Relaxed structures: AgZn with Al on 5 of 10 Zn sites

The cell and atoms relaxed within their starting symmetry. The learned potential PET-MAD chose the sites of any additives.

The crystal (Ag2AlZn), relaxed in r2SCAN:
{"group": "P4/mmm", "cell": {"a": 3.151, "c": 6.341}, "sites": [["Ag", "2g", 0, 0, 0.2528], ["Al", "1c", 0.5, 0.5, 0], ["Zn", "1d", 0.5, 0.5, 0.5]]}
